Relaxed surfaces of KZr2Se4 (Pnma)

Miller indices refer to the conventional cell with roughly a = 12.5 Å, b = 3.8 Å, c = 14.6 Å. A slab's termination, or an adsorbate's site, needn't be the most stable one. Unless it was free, the lattice is the bulk crystal's, which may come from another functional.

A (112) slab (16 K, 64 Se and 32 Zr atoms), relaxed in r2SCAN+rVV10:
112
Lattice="13.0552 0 0 2.2143 16.3591 0 0 0 28.5769" pbc="T T F"
Se 1.648 9.702 7.845
K 12.025 7.573 7.998
Se 7.843 10.432 8.086
Se 8.706 1.044 8.179
Se 1.654 5.676 8.33
Se 5.057 7.926 8.362
K 4.795 4.652 8.522
Se 9.733 13.775 8.522
Se 10.948 4.309 8.627
Se 2.604 2.098 8.851
Zr 13.435 3.523 9.287
Zr 2.707 7.847 9.472
K 12.7 14.898 9.539
Zr 7.37 8.288 9.566
Zr 9.064 16.098 9.581
Se 12.402 1.071 9.694
Zr 8.769 3.139 9.684
Zr 1.729 11.449 9.692
Zr 9.648 11.417 9.671
K 5.723 12.134 10.034
Zr 3.941 16.356 10.123
Se 7.623 5.687 10.199
Se 6.574 15.397 10.244
Se 2.855 13.877 10.269
Se 6.314 2.291 10.402
Se 9.906 8.823 10.429
Se 12.318 11.52 10.428
Se 13.417 7.672 11.022
Se 3.19 9.971 11.142
K 10.734 5.915 11.45
Se 3.809 6.375 11.574
Se 6.392 9.165 11.725
Se 13.557 4.078 11.754
Se 8.552 12.155 11.822
Se 10.217 15.566 11.785
Se 9.81 2.621 11.946
K 3.659 3.148 11.967
Zr 13.731 9.979 12.238
Zr 12.374 1.674 12.417
Se 1.763 0.578 12.586
Zr 6.383 6.551 12.61
Zr 7.741 14.721 12.679
Zr 7.402 1.572 12.855
Zr 8.818 9.611 12.872
Se 13.477 15.691 12.874
Zr 1.534 6.334 13.084
K 11.611 13.091 13.11
Zr 2.786 14.517 13.134
Se 5.426 13.64 13.444
Se 6.477 4.084 13.559
Se 5.035 0.735 13.696
Se 8.793 7.103 13.703
Se 11.393 9.974 13.729
Se 1.67 12.164 13.692
K 4.556 10.542 13.877
Se 12.197 6.145 14.299
Se 1.965 8.597 14.278
K 9.606 4.2 14.7
Se 2.769 4.768 14.848
Se 12.492 2.578 14.885
Se 5.369 7.639 14.873
Se 9.127 14.006 14.881
Se 7.685 10.658 15.018
Se 8.736 1.102 15.133
Zr 11.377 0.225 15.443
K 2.551 1.651 15.467
Zr 12.629 8.407 15.493
Zr 5.345 5.131 15.705
Zr 6.761 13.17 15.722
Se 2.9 15.41 15.703
Zr 6.421 0.021 15.898
Zr 7.78 8.191 15.967
Se 12.399 14.164 15.991
Zr 1.788 13.067 16.16
Zr 13.486 4.762 16.339
K 10.504 11.594 16.61
Se 4.352 12.12 16.631
Se 5.61 2.586 16.755
Se 13.66 10.664 16.823
Se 6.16 15.535 16.792
Se 7.77 5.577 16.852
Se 10.353 8.367 17.003
K 3.429 8.827 17.127
Se 10.972 4.771 17.435
Se 13.801 7.07 17.555
Se 1.845 3.222 18.149
Se 4.257 5.919 18.148
Se 7.848 12.451 18.175
Se 11.308 0.865 18.308
Se 9.803 15.704 18.333
Se 6.539 9.055 18.378
K 8.439 2.608 18.542
Zr 12.436 14.745 18.454
Zr 4.514 3.325 18.906
Zr 12.434 3.292 18.885
Zr 5.393 11.603 18.893
Se 14.816 13.671 18.883
Zr 6.793 6.454 19.011
Zr 7.312 15.003 18.996
K 3.676 16.203 19.038
Zr 11.455 6.895 19.105
Zr 13.782 11.219 19.29
Se 11.559 12.644 19.726
Se 3.215 10.433 19.95
Se 4.43 0.967 20.055
K 9.368 10.09 20.055
Se 9.105 6.816 20.215
Se 12.509 9.066 20.246
Se 5.456 13.698 20.398
Se 6.319 4.309 20.491
K 2.137 7.169 20.579
Se 12.514 5.04 20.732

A (100) slab (4 K, 16 Se and 8 Zr atoms), relaxed in r2SCAN+rVV10:
28
Lattice="3.8019 0 0 0 14.6529 0 0 0 27.6402" pbc="T T F"
K 2.851 2.597 7.866
Se 0.95 5.189 8.203
Se 0.95 0.309 9.085
Se 2.851 8.445 9.42
Zr 2.851 5.838 9.919
Zr 2.851 13.36 10.128
Se 0.95 11.495 10.389
Se 2.851 3.191 11.013
Zr 0.95 8.862 11.298
Zr 0.95 1.399 11.66
Se 0.95 6.259 11.814
Se 2.851 14.296 12.484
Se 2.851 9.355 13.188
K 0.95 11.978 13.707
K 2.851 4.652 13.933
Se 0.95 2.028 14.452
Se 0.95 6.969 15.156
Se 2.851 13.586 15.826
Zr 2.851 8.725 15.98
Zr 2.851 1.535 16.342
Se 0.95 10.518 16.628
Se 2.851 4.168 17.251
Zr 0.95 6.034 17.512
Zr 0.95 13.164 17.721
Se 0.95 1.119 18.221
Se 2.851 7.635 18.555
Se 2.851 12.515 19.437
K 0.95 9.923 19.774

A (101) slab (8 K, 32 Se and 16 Zr atoms), relaxed in r2SCAN+rVV10 with the first 31 atoms held:
56
Lattice="3.8019 0 0 0 19.2534 0 0 0 35.3802" pbc="T T F"
Zr 0.95 14.515 12.487
Se 0.95 5.518 12.654
Se 0.95 11.844 13.441
Se 2.851 2.649 13.948
Zr 2.851 10.074 14.138
Se 2.851 15.321 14.251
Se 0.95 18.573 14.317
Se 0.95 8.302 14.866
K 2.851 5.718 15.266
Zr 0.95 1.681 15.584
Zr 2.851 17.573 15.952
K 0.95 13.535 16.27
Se 2.851 10.951 16.67
Se 2.851 0.68 17.219
Se 0.95 3.932 17.285
Zr 0.95 9.179 17.398
Se 0.95 16.604 17.588
Se 2.851 7.41 18.095
Se 2.851 13.735 18.882
Zr 2.851 4.738 19.049
K 0.95 19.13 19.707
Se 0.95 10.502 19.891
Zr 0.95 15.239 20.075
Se 2.851 2.424 20.318
Se 0.95 5.677 20.723
Zr 2.851 12.116 20.966
Se 2.851 16.853 21.15
K 2.851 8.225 21.334
Zr 0.95 3.363 21.992
Se 0.95 13.62 22.159
Se 0.95 0.692 22.946
Se 0.95 15.065 7.702
Se 2.851 5.743 9.305
Zr 2.851 15.514 9.393
K 0.95 11.061 10.115
Se 0.95 2.423 10.461
Zr 0.95 7.029 10.68
Se 2.851 13.402 10.835
Se 0.95 16.74 10.953
Zr 2.851 3.953 11.391
Se 2.851 8.827 11.454
K 2.851 0.049 11.786
Se 2.851 10.758 23.536
Zr 2.851 18.194 23.599
Se 0.95 7.206 23.736
Se 2.851 4.112 23.782
Se 0.95 16.325 24.234
Zr 0.95 9.419 24.914
K 2.851 13.802 24.877
Zr 2.851 6.283 25.541
K 0.95 2.363 25.845
Se 2.851 19.037 26.263
Zr 0.95 17.128 26.644
Se 2.851 8.798 26.689
Se 0.95 5.367 27.047
Se 2.851 15.642 27.658

A (001) slab (4 K, 16 Se and 8 Zr atoms), relaxed in r2SCAN+rVV10:
28
Lattice="3.8019 0 0 0 12.4894 0 0 0 29.2802" pbc="T T F"
Se 2.851 0.393 7.831
K 2.851 9.692 8.513
Se 0.95 3.682 8.867
Zr 0.95 0.988 9.52
Se 0.95 7.278 9.589
Zr 2.851 5.366 9.702
Se 0.95 11.007 10.63
Se 2.851 1.554 11.418
Se 2.851 5.028 12.211
Zr 0.95 6.961 12.328
Zr 2.851 11.58 12.462
Se 2.851 8.819 12.905
K 0.95 2.889 13.684
Se 0.95 12.199 14.254
Se 0.95 5.954 15.026
K 0.95 9.134 15.596
Se 2.851 2.575 16.375
Zr 2.851 5.336 16.818
Zr 0.95 0.717 16.952
Se 2.851 11.273 17.069
Se 2.851 7.799 17.862
Se 0.95 4.762 18.65
Zr 2.851 11.611 19.578
Se 0.95 1.033 19.691
Zr 0.95 7.233 19.76
Se 0.95 9.927 20.413
K 2.851 3.448 20.767
Se 2.851 6.637 21.45

A (210) slab (16 K, 64 Se and 32 Zr atoms), relaxed in r2SCAN+rVV10 with the first 44 atoms held:
112
Lattice="14.6529 0 0 0 14.622 0 0 0 28.533" pbc="T T F"
K 12.004 1.998 11.937
K 9.975 9.309 11.937
Zr 1.478 5.253 12.181
Zr 5.849 12.564 12.181
Zr 8.725 5.016 12.325
Zr 13.255 12.327 12.325
Se 13.547 4.795 12.46
Se 8.433 12.106 12.46
Se 6.22 0.539 12.826
Se 1.106 7.85 12.826
Zr 1.398 0.317 12.96
Zr 5.928 7.628 12.96
Zr 8.804 0.081 13.104
Zr 13.175 7.392 13.104
K 4.678 3.336 13.348
K 2.649 10.647 13.348
Se 10.523 6.532 13.628
Se 11.456 13.843 13.628
Se 9.335 2.663 13.758
Se 12.645 9.974 13.758
Se 14.23 1.814 14.275
Se 6.903 5.497 14.258
Se 7.75 9.125 14.275
Se 0.423 12.808 14.258
Se 2.008 4.648 14.775
Se 5.318 11.959 14.775
Se 3.197 0.779 14.905
Se 4.13 8.09 14.905
K 12.004 3.975 15.185
K 9.975 11.286 15.185
Zr 1.478 7.23 15.429
Zr 5.849 14.541 15.429
Zr 8.725 6.993 15.573
Zr 13.255 14.304 15.573
Se 13.547 6.772 15.707
Se 8.433 14.083 15.707
Se 6.22 2.516 16.073
Se 1.106 9.827 16.073
Zr 1.398 2.295 16.208
Zr 5.928 9.606 16.208
Zr 8.804 2.058 16.352
Zr 13.175 9.369 16.352
K 4.678 5.313 16.596
K 2.649 12.624 16.596
Se 7.587 4.489 7.768
Se 14.392 11.8 7.768
K 9.204 7.276 8.184
K 12.775 14.587 8.184
Se 1.841 0.634 8.286
Se 5.485 7.945 8.286
Se 3.87 4.088 8.38
Se 3.457 11.399 8.38
Se 13.539 3.107 8.694
Se 8.44 10.418 8.694
Zr 1.554 3.137 9.116
Zr 5.773 10.448 9.116
Zr 5.759 5.583 9.466
Se 1.091 5.802 9.519
Zr 1.567 12.894 9.466
Se 6.236 13.113 9.519
Zr 8.668 3.181 9.658
Zr 13.311 10.492 9.658
K 4.744 1.246 9.758
K 2.583 8.557 9.758
Zr 13.249 5.323 9.999
Zr 8.731 12.633 9.999
Se 9.358 0.635 10.297
Se 12.622 7.946 10.297
Se 10.582 4.718 10.352
Se 11.397 12.029 10.352
Se 7.66 7.076 10.979
Se 14.319 14.387 10.979
Se 6.679 3.579 11.144
Se 0.648 10.89 11.144
Se 2.05 2.65 11.588
Se 4.11 6.131 11.605
Se 5.276 9.961 11.588
Se 3.216 13.442 11.605
Se 11.437 1.18 16.928
Se 9.377 4.661 16.945
Se 10.543 8.491 16.928
Se 12.602 11.972 16.945
Se 14.005 3.732 17.389
Se 7.974 11.043 17.389
Se 0.334 0.235 17.554
Se 6.993 7.546 17.554
Se 3.256 2.593 18.181
Se 2.031 6.676 18.236
Se 4.071 9.904 18.181
Se 5.295 13.987 18.236
Zr 5.922 1.988 18.534
Zr 1.404 9.299 18.534
K 12.07 6.065 18.775
K 9.909 13.376 18.775
Zr 1.342 4.13 18.875
Zr 5.985 11.441 18.875
Se 8.417 1.509 19.014
Se 13.562 8.82 19.014
Zr 13.086 1.728 19.067
Zr 8.893 9.039 19.067
Zr 8.88 4.174 19.417
Zr 13.099 11.485 19.417
Se 6.213 4.204 19.839
Se 1.114 11.515 19.839
Se 11.196 3.223 20.153
Se 9.168 6.677 20.247
Se 10.783 10.534 20.153
Se 12.812 13.988 20.247
K 1.878 0.035 20.349
K 5.449 7.346 20.349
Se 0.261 2.822 20.765
Se 7.066 10.133 20.765

A (313) slab (20 K, 80 Se and 40 Zr atoms), relaxed in r2SCAN+rVV10 with the first 54 atoms held:
140
Lattice="16.9137 0 0 7.6913 16.9009 0 0 0 27.9791" pbc="T T F"
Se 6.014 0.264 11.983
Zr 7.752 2.316 12.023
Se 14.614 5.213 12.008
Se 9.473 4.394 12.061
Zr 17.287 5.602 12.078
Zr 17.369 10.705 12.129
Se 3.032 6.134 12.216
Se 13.071 13.55 12.205
Zr 10.398 13.805 12.507
K 4.594 9.021 12.55
Se 12.771 9.703 12.648
Se 20.881 15.657 12.735
K 1.05 0.433 12.789
K 11.769 6.562 12.756
Se 16.543 8.239 12.81
Se 7.739 14.193 12.897
Zr 10.112 10.09 13.039
K 15.916 14.875 12.995
Se 9.786 0.861 13.33
Se 7.439 10.346 13.34
Zr 20.055 13.191 13.416
Zr 12.446 1.393 13.468
Se 15.118 1.782 13.537
Se 3.346 2.601 13.484
Zr 5.067 4.679 13.522
Se 6.805 6.731 13.563
Se 15.648 11.785 13.905
Se 19.212 10.712 14.074
Se 12.05 3.814 14.442
Se 11.142 15.766 14.417
Zr 5.188 0.917 14.457
Se 6.91 2.995 14.495
Zr 14.723 4.203 14.512
Se 17.382 4.735 14.65
Zr 14.805 9.306 14.563
Se 10.507 12.151 14.639
Zr 7.835 12.406 14.941
K 18.944 7.622 14.984
Se 10.207 8.304 15.082
K 9.205 5.163 15.19
Se 13.98 6.84 15.244
Se 18.317 14.258 15.169
K 23.091 15.935 15.223
Se 22.089 12.794 15.331
K 13.353 13.476 15.429
Zr 7.548 8.691 15.473
Se 4.875 8.947 15.774
Se 14.914 16.363 15.764
Se 0.782 1.202 15.918
Zr 17.491 11.792 15.85
Zr 17.573 16.895 15.902
Se 12.555 0.383 15.971
Zr 2.503 3.28 15.956
Se 4.241 5.332 15.996
K 14.375 0.469 7.567
Se 1.171 1.342 7.685
Se 17.923 12.476 7.721
K 17.086 9.408 7.761
Se 3.141 4.795 8.221
Se 15.084 3.546 8.478
Se 8.587 5.625 8.5
Se 11.84 9.504 8.641
Se 13.415 12.998 8.558
Zr 17.611 3.893 8.818
Se 7.358 13.978 8.755
Se 20.653 14.549 8.919
Zr 10.429 7.393 9.097
Zr 8.435 16.207 9.147
Se 12.178 5.649 9.416
Se 8.649 1.895 9.511
Se 17.228 6.512 9.45
Zr 16.227 12.954 9.536
Se 15.633 15.497 9.611
K 3.911 1.956 9.773
Zr 10.228 3.848 9.784
Zr 19.885 6.862 9.791
Se 5.558 7.597 9.783
K 7.224 10.605 9.8
Zr 19.555 12.243 9.852
K 14.346 7.758 10.204
Se 19.189 9.605 10.231
Zr 13.19 15.011 10.175
Se 15.316 10.652 10.293
K 18.533 16.431 10.401
Se 15.712 0.163 10.512
Zr 12.613 11.293 10.509
Se 10.609 15.772 10.491
Se 12.36 2.315 10.831
Zr 22.424 14.526 10.773
Se 10.017 11.795 10.851
Zr 14.958 2.82 11.041
Se 5.903 3.993 11.018
Zr 7.406 6.16 11.013
Se 17.733 3.113 11.227
Se 9.326 8.106 11.268
Se 21.755 12.123 11.502
Se 17.988 13.345 11.571
Se 16.872 9.152 16.408
Se 13.105 10.374 16.477
Se 8.621 14.391 16.711
Se 9.435 2.483 16.752
Zr 12.21 2.776 16.938
Se 4.352 1.603 16.961
Zr 10.54 16.337 16.966
Se 14.809 3.281 17.148
Se 7.93 10.702 17.128
Zr 12.436 7.971 17.206
Se 11.457 5.433 17.467
Se 7.337 6.725 17.488
Zr 5.333 11.203 17.47
K 16.327 6.066 17.578
Se 19.544 11.844 17.686
Se 15.671 12.892 17.748
Zr 4.756 7.486 17.804
K 20.514 14.739 17.775
Zr 15.305 10.254 18.127
Zr 16.941 1.748 18.195
K 6.344 3.64 18.206
K 10.723 11.891 18.179
Se 12.388 14.899 18.196
Zr 14.975 15.635 18.188
Se 19.227 6.999 18.368
Zr 18.633 9.543 18.443
Se 18.519 3.701 18.468
Se 17.632 15.985 18.529
Se 22.682 16.848 18.563
Zr 9.511 6.29 18.832
Zr 7.517 15.103 18.882
Se 14.207 7.947 19.06
Zr 9.557 1.703 19.161
Se 10.588 8.519 19.224
Se 6.107 12.993 19.338
Se 4.532 9.498 19.421
Se 12.085 2.05 19.501
Se 9.359 16.872 19.479
Se 7.114 0.801 19.758
K 17.774 13.089 20.218
Se 9.084 4.254 20.294
Se 16.937 10.021 20.258
K 12.794 5.126 20.412

A (012) slab (16 K, 64 Se and 32 Zr atoms), relaxed in r2SCAN+rVV10:
112
Lattice="12.4894 0 0 0 16.5083 0 0 0 30.0774" pbc="T T F"
Se 7.018 0.527 7.798
Se 5.114 9.691 8.115
Se 6.523 13.167 8.142
K 9.476 14.652 8.486
Se 2.708 6.825 9.037
K 2.882 3.516 9.157
Se 11.474 7.872 9.319
Zr 7.211 10.842 9.271
Se 9.854 11.393 9.306
Zr 5.789 15.297 9.421
Zr 5.206 7.519 9.529
Zr 6.8 2.367 9.592
Se 12.245 4.077 9.81
Se 1.33 0.569 9.874
Se 5.953 4.915 9.938
Se 7.778 8.299 9.894
K 9.323 5.546 10.219
K 3.215 10.961 10.54
Se 4.848 1.091 10.589
Zr 0.737 6.458 10.697
Se 3.678 14.224 10.671
Zr 11.485 9.918 10.836
Zr 11.747 1.747 10.922
Se 8.999 2.147 10.924
Se 7.517 14.983 11.269
Zr 1.064 14.878 11.358
Se 11.02 15.7 11.483
Se 6.454 11.427 11.621
Se 0.367 12.339 11.731
Se 4.62 8.162 11.923
Se 1.086 8.793 12.079
K 9.608 12.856 12.184
Zr 6.984 0.879 12.329
Se 2.546 5.096 12.379
Zr 7.13 8.902 12.494
Zr 5.244 5.57 12.717
Zr 5.48 13.799 12.745
K 2.916 1.876 12.846
Se 11.446 5.928 12.801
Se 9.837 9.569 12.751
Se 7.763 6.442 13.143
Se 12.278 2.349 13.317
Se 5.935 3.132 13.514
K 9.278 3.725 13.742
Se 1.579 15.583 13.728
Se 5.059 16.131 13.879
Zr 11.773 8.186 14.108
Se 3.628 12.497 14.101
Zr 11.497 16.353 14.178
Se 8.866 0.537 14.3
Zr 0.769 4.732 14.448
Zr 0.896 13.026 14.417
K 3.219 9.324 14.456
Se 7.471 13.342 14.521
Se 6.516 9.823 14.879
Se 10.91 13.873 14.909
Se 4.666 6.512 15.168
Se 0.271 10.561 15.198
Se 1.226 7.043 15.556
K 9.464 11.061 15.621
Zr 7.013 15.652 15.629
Zr 7.141 7.358 15.661
Se 2.621 3.339 15.777
Zr 5.252 4.032 15.899
Se 9.873 7.888 15.976
Zr 5.528 12.198 15.97
Se 11.303 4.253 16.199
K 3.034 0.152 16.336
Se 7.823 4.802 16.349
Se 12.179 0.745 16.563
Se 6.034 1.527 16.761
Se 1.519 13.942 16.935
K 9.161 2 17.231
Zr 11.725 6.586 17.332
Se 3.593 10.816 17.326
Se 5.202 14.457 17.277
Zr 11.488 14.815 17.361
Zr 0.885 11.482 17.584
Zr 0.739 2.997 17.749
Se 8.79 15.288 17.698
K 3.363 7.528 17.893
Se 7.331 11.592 17.999
Se 10.865 12.222 18.154
Se 6.612 8.046 18.346
Se 0.209 8.958 18.457
Se 4.775 4.685 18.594
Zr 7.309 5.506 18.719
Se 1.272 5.401 18.808
Se 2.755 1.729 19.154
Zr 5.502 2.129 19.156
Zr 5.24 10.466 19.241
Se 9.923 6.16 19.407
Zr 6.982 13.927 19.38
Se 11.093 2.785 19.489
K 9.46 9.423 19.537
K 3.078 14.839 19.858
Se 12.197 15.47 20.139
Se 7.575 3.307 20.204
Se 1.534 12.085 20.184
Se 6 16.307 20.267
Zr 0.556 1.51 20.486
Zr 11.451 12.866 20.548
Zr 12.034 5.087 20.656
Se 3.61 8.992 20.771
Zr 0.966 9.542 20.806
Se 5.229 12.513 20.758
K 9.127 0.361 20.92
Se 8.953 13.559 21.041
K 3.231 5.732 21.592
Se 0.279 7.217 21.936
Se 11.359 10.694 21.963
Se 0.773 3.349 22.279

A (211) slab (16 K, 64 Se and 32 Zr atoms), relaxed in r2SCAN+rVV10 with the first 43 atoms held:
112
Lattice="14.622 0 0 1.9771 15.0084 0 0 0 29.1658" pbc="T T F"
Zr 2.058 6.161 12.035
K 3.975 2.785 12.482
Se 14.083 6.385 12.745
K 5.313 10.243 12.69
Se 14.785 14.593 12.722
Zr 6.993 6.07 12.813
Zr 9.606 8.938 12.798
Se 1.814 0.415 12.889
K 11.286 4.766 12.921
Se 2.516 8.624 12.866
K 12.624 12.224 13.129
Zr 14.541 8.847 13.576
Se 9.974 1.851 13.737
Zr 2.295 13.361 13.778
Se 9.827 13.617 13.973
Se 13.843 2.983 14.121
Zr 7.392 1.191 14.26
Se 6.532 3.894 14.323
Se 9.125 6.741 14.291
Se 11.959 9.224 14.329
Se 2.663 5.082 14.453
Se 5.497 7.564 14.49
Se 8.09 10.412 14.459
Zr 7.23 13.114 14.522
Se 15.401 11.323 14.661
Se 4.795 0.689 14.809
Zr 12.327 0.945 15.003
Se 4.648 12.455 15.045
Zr 14.703 5.459 15.206
K 1.998 2.082 15.653
Se 12.106 5.682 15.915
K 3.336 9.54 15.86
Se 12.808 13.891 15.893
Zr 5.016 5.368 15.984
Se 15.161 7.921 16.037
Zr 7.628 8.235 15.969
K 9.309 4.063 16.092
Se 16.436 14.721 16.06
K 10.647 11.521 16.299
Zr 12.564 8.145 16.746
Se 7.997 1.148 16.907
Zr 14.939 12.658 16.949
Se 7.85 12.914 17.143
Se 3.099 4.39 7.761
Se 6.541 6.558 8.164
Se 9.933 8.718 8.159
K 6.113 3.398 8.904
Zr 2.047 2.436 9.068
Zr 4.01 6.643 9.076
K 7.334 10.614 9.072
Se 4.212 9.312 9.195
Se 0.294 0.474 9.304
Se 1.385 7.075 9.485
Se 3.961 0.898 9.56
K 13.276 5.38 9.58
Zr 8.642 6.924 9.692
K 14.546 13.303 9.802
Zr 11.389 9.435 10.189
Se 11.464 14.49 10.279
Zr 1.99 9.403 10.518
Se 11.909 2.561 10.572
Zr 4.211 14.208 10.766
Se 13.966 9.991 10.94
Se 8.475 4.557 10.954
Se 1.212 3.695 11.112
Se 10.966 7.156 11.176
Zr 9.397 1.901 11.269
Se 4.649 5.693 11.35
Se 9.932 11.218 11.288
Se 2.752 12.08 11.302
Se 7.355 8.35 11.369
Zr 9.201 13.898 11.546
Se 6.775 1.48 11.584
Se 6.632 13.144 11.724
Zr 14.114 1.695 11.812
Zr 5.479 0.482 17.437
Se 11.763 2.221 17.435
Se 9.961 8.59 17.425
Se 4.652 3.174 17.476
Se 7.066 6.108 17.534
Zr 5.319 12.303 17.627
Se 6.114 9.686 17.657
Se 13.446 10.563 17.743
Se 0.58 4.369 17.766
Se 3.507 6.808 17.753
Se 4.749 14.939 17.792
Zr 10.357 0.02 18.083
Se 2.651 11.716 18.092
Zr 12.59 4.834 18.24
K 14.471 1.287 19.134
Zr 3.174 4.482 19.084
Se 13.075 7.191 19.238
Se 14.411 13.921 19.268
K 1.281 8.587 19.354
Zr 5.556 7.599 19.465
Se 10.973 13.352 19.53
Se 10.361 4.956 19.581
K 7.271 3.568 19.82
Zr 10.417 7.646 19.774
Se 5.765 0.507 20.044
K 8.577 11.085 20.009
Zr 13.009 11.677 20.015
Zr 3.219 0.035 20.302
Se 5.71 12.374 20.265
Se 2.419 2.536 20.614
Se 7.962 7.831 20.592
Zr 3.088 11.711 20.633
Se 4.8 5.456 20.812
Se 4.111 9.267 20.847
Se 11.427 9.79 20.934
Se 15.221 11.116 21.309
Se 3.039 14.157 21.549

A (311) slab (16 K, 64 Se and 32 Zr atoms), relaxed in r2SCAN+rVV10 with the first 49 atoms held:
112
Lattice="15.1381 0 0 -2.8645 16.6694 0 0 0 28.5303" pbc="T T F"
Zr 5.977 5.768 11.967
Zr 9.161 3.59 12.374
Se 10.373 12.842 12.479
Zr -0.317 14.567 12.493
Se 4.432 10.167 12.785
K 5.244 1.443 12.915
Zr 4.468 12.872 13.028
Se -2.558 15.929 13.135
K 12.813 1.136 13.186
Se 4.35 15.564 13.229
Se 7.263 7.735 13.294
Se 3.758 6.224 13.416
Se 2.183 2.501 13.541
Se 13.829 4.198 13.452
Zr 12.991 6.766 13.514
Zr 1.192 5.029 13.584
Se 0.355 7.597 13.645
Se 12.001 9.294 13.557
Se 10.425 5.57 13.682
Se 6.921 4.06 13.803
K 1.37 10.659 13.912
Se 6.969 12.901 13.869
Se -1.261 12.535 13.963
Zr 6.851 15.592 14.07
K 8.939 10.352 14.183
Se 9.752 1.627 14.313
Zr 11.636 13.897 14.605
Se 0.946 15.623 14.619
Zr 5.022 8.205 14.724
Zr 8.206 6.027 15.131
Se 9.418 15.279 15.236
Zr 1.592 0.335 15.251
Se 3.477 12.605 15.542
K 4.289 3.88 15.672
Zr 3.513 15.309 15.785
Se 14.49 1.697 15.892
K 11.858 3.574 15.943
Se 6.259 1.331 15.986
Se 6.308 10.172 16.052
Se 12.874 6.635 16.21
Se 2.804 8.662 16.173
Se 1.228 4.938 16.298
Zr 0.237 7.466 16.341
Zr 12.037 9.203 16.271
Se 11.046 11.731 16.314
Se 9.47 8.008 16.439
Se -0.6 10.034 16.403
Se 5.966 6.497 16.561
Se 6.014 15.338 16.626
Se 8.937 2.289 7.908
K 10.784 5.036 8.511
Se 2.84 10.854 9.069
Zr 7.248 3.283 9.656
K 3.184 15.52 9.981
Zr 9.944 1.361 10.142
Se -0.216 1.96 10.126
Se 5.357 7.807 10.134
Zr 0.739 11.842 10.189
Se -1.452 13.319 10.167
K 11.26 15.425 10.285
Zr 5.229 10.354 10.376
Se 5.284 13.127 10.398
Se 4.761 3.683 10.491
Se 8.284 5.463 10.511
Se 7.902 10.659 10.509
Se 3.134 0.032 10.816
Se 1.431 5.056 10.806
Se 12.865 6.652 10.753
K 2.207 8.077 10.858
Zr 2.196 2.496 10.982
Se 11.519 3.165 10.968
Zr 14.045 4.359 10.964
Se -0.523 9.915 11.143
Se 7.715 1.424 11.328
K 9.857 8.06 11.354
Se 7.962 15.76 11.373
Zr 7.675 13.072 11.453
Zr 12.684 11.582 12.011
Se 1.924 13.153 12.024
Se -2.14 14.968 16.735
Zr 8.801 1.29 16.759
K 0.407 13.136 16.806
Se 8.855 4.046 16.986
K 7.832 12.85 17.256
Zr 3.972 10.525 17.42
Zr 10.684 16.092 17.423
Se 2.772 1.485 17.511
Se 11.336 1.008 17.802
Zr 0.477 2.715 17.843
Zr 7.32 8.525 18.125
Se 2.372 15.26 18.27
Zr 5.548 1.145 18.388
Se 13.644 4.301 18.722
Zr -0.405 10.023 18.937
Se 1.938 11.203 18.9
Zr 11.076 11.631 18.877
K 3.606 6.531 18.954
Se 0.387 7.558 18.996
Se 12.138 9.161 18.953
K 10.979 6.26 19.071
Se 10.216 14.15 19.064
Se 5.332 3.592 19.314
Se 8.794 10.412 19.254
Se 7.956 1.125 19.36
Zr 7.992 3.843 19.38
Se 5.161 9.366 19.382
Se 14.628 0.915 19.65
Zr 12.389 2.348 19.66
Se 7.792 6.447 19.711
K -0.87 15.416 19.7
Se -1.636 12.221 19.813
Se 10.325 3.438 20.741

A (102) slab (8 K, 32 Se and 16 Zr atoms), relaxed in r2SCAN+rVV10 with the first 28 atoms held:
56
Lattice="3.8019 0 0 0 28.9594 0 0 0 30.6452" pbc="T T F"
Se 2.851 13.996 12.391
Zr 0.95 23.407 12.413
Zr 0.95 9.206 12.484
Se 0.95 27.841 12.81
Zr 0.95 15.809 13.023
Zr 0.95 1.527 13.232
Se 2.851 17.686 13.509
Se 2.851 7.763 13.723
Se 2.851 24.747 13.814
Se 0.95 4.212 14.099
Se 0.95 21.196 14.191
Se 0.95 11.273 14.404
Zr 2.851 27.432 14.682
Zr 2.851 13.151 14.891
Se 2.851 1.119 15.104
Zr 2.851 19.754 15.43
Zr 2.851 5.553 15.501
Se 0.95 14.963 15.523
K 0.95 23.723 16.308
K 2.851 9.596 16.515
Se 0.95 27.055 16.546
Se 0.95 18.319 16.7
Se 0.95 6.989 16.774
Se 2.851 3.783 17.459
Se 2.851 21.413 17.533
K 0.95 1.177 17.718
Se 2.851 12.677 17.687
K 2.851 16.009 17.925
Se 0.95 22.614 7.634
Se 0.95 10.281 7.85
Zr 2.851 23.464 9.173
Zr 2.851 9.191 9.298
K 0.95 12.85 9.937
Se 0.95 7.508 10.272
Se 0.95 25.11 10.276
K 2.851 27.789 10.338
Se 2.851 21.846 11.158
Se 2.851 10.758 11.3
Se 2.851 1.947 11.414
K 0.95 19.391 11.473
K 2.851 5.202 11.581
Zr 0.95 5.325 18.64
Se 2.851 24.806 18.599
Zr 0.95 19.935 18.869
Se 0.95 9.376 19.099
Zr 0.95 11.854 19.442
Zr 0.95 26.65 19.371
Se 2.851 28.395 19.783
Se 2.851 18.595 20.04
Se 2.851 6.38 20.204
Se 0.95 21.971 20.805
Zr 2.851 23.835 20.928
Zr 2.851 9.025 21.143
Se 2.851 11.81 21.319
Se 0.95 25.522 21.837
Se 0.95 8.679 22.8
